Relaxed point defects in Ba2SnTe3 (P-3m1)

Each is one defect in a periodic cell, named by the atoms that it adds and removes. Nearby atoms may have rearranged, and its site needn't be the most stable one. Unless it was free, the lattice is the bulk crystal's, which may come from another functional.

One Ba vacancy (Ba23Sn12Te36), relaxed in r2SCAN+rVV10:
71
Lattice="0 0 11.817 14.4248 8.3281 11.817 -14.4248 8.3281 11.817" pbc="T T T"
Ba -2.369 1.389 3.87
Ba 2.369 1.389 3.864
Ba -4.729 2.774 7.971
Ba 4.723 2.777 7.968
Te -2.391 1.384 10.133
Te 2.394 1.388 10.136
Te -4.822 5.543 10.086
Te 4.817 5.545 10.087
Te 0.003 5.894 10.331
Sn 0.002 0.037 11.778
Sn -2.422 4.099 11.834
Sn 2.418 4.12 11.828
Sn -7.138 4.178 11.839
Sn 7.135 4.161 11.84
Sn -4.916 8.307 11.848
Sn 4.944 8.318 11.84
Te -4.783 2.803 13.545
Te -0.004 2.788 13.53
Te 4.788 2.807 13.546
Te -2.289 7.018 13.476
Te 2.278 7.018 13.478
Te -7.139 6.921 13.57
Te 7.144 6.923 13.569
Ba -9.583 5.547 15.639
Ba 9.582 5.545 15.638
Ba -7.221 9.713 15.647
Ba 7.222 9.714 15.647
Ba -0.006 5.508 15.711
Ba -4.758 5.56 15.667
Ba 4.76 5.563 15.665
Ba -2.445 9.7 15.676
Ba 2.445 9.701 15.68
Te -2.419 4.156 17.694
Te 2.416 4.159 17.685
Te -9.612 8.318 17.715
Te -0.002 8.338 17.727
Te 9.609 8.316 17.717
Te -7.211 12.475 17.75
Te -2.427 12.482 17.722
Te 2.424 12.484 17.723
Te -4.82 8.328 17.769
Te 4.822 8.329 17.769
Te 7.209 12.475 17.751
Ba -2.382 6.84 19.775
Ba 2.381 6.84 19.77
Ba -7.236 6.929 19.821
Ba 7.236 6.926 19.824
Ba -12.092 7.018 19.762
Ba 12.093 7.016 19.759
Ba -0.001 11.125 19.788
Ba -4.789 11.084 19.855
Ba 4.787 11.087 19.854
Te -7.257 9.719 21.893
Te 7.248 9.717 21.894
Te -4.732 13.904 21.885
Te -0.001 13.896 21.908
Te 4.739 13.908 21.887
Te -2.265 9.631 21.963
Te 2.268 9.63 21.958
Sn -9.785 8.407 23.554
Sn 0.016 8.385 23.63
Sn 9.796 8.396 23.561
Sn -2.486 12.598 23.595
Sn 2.491 12.601 23.603
Te 0.002 10.877 25.279
Te -4.831 11.097 25.362
Te 4.829 11.1 25.365
Te -2.412 15.239 25.371
Te 2.41 15.235 25.372
Ba -0.001 13.789 27.411
Te 0.002 16.514 29.391
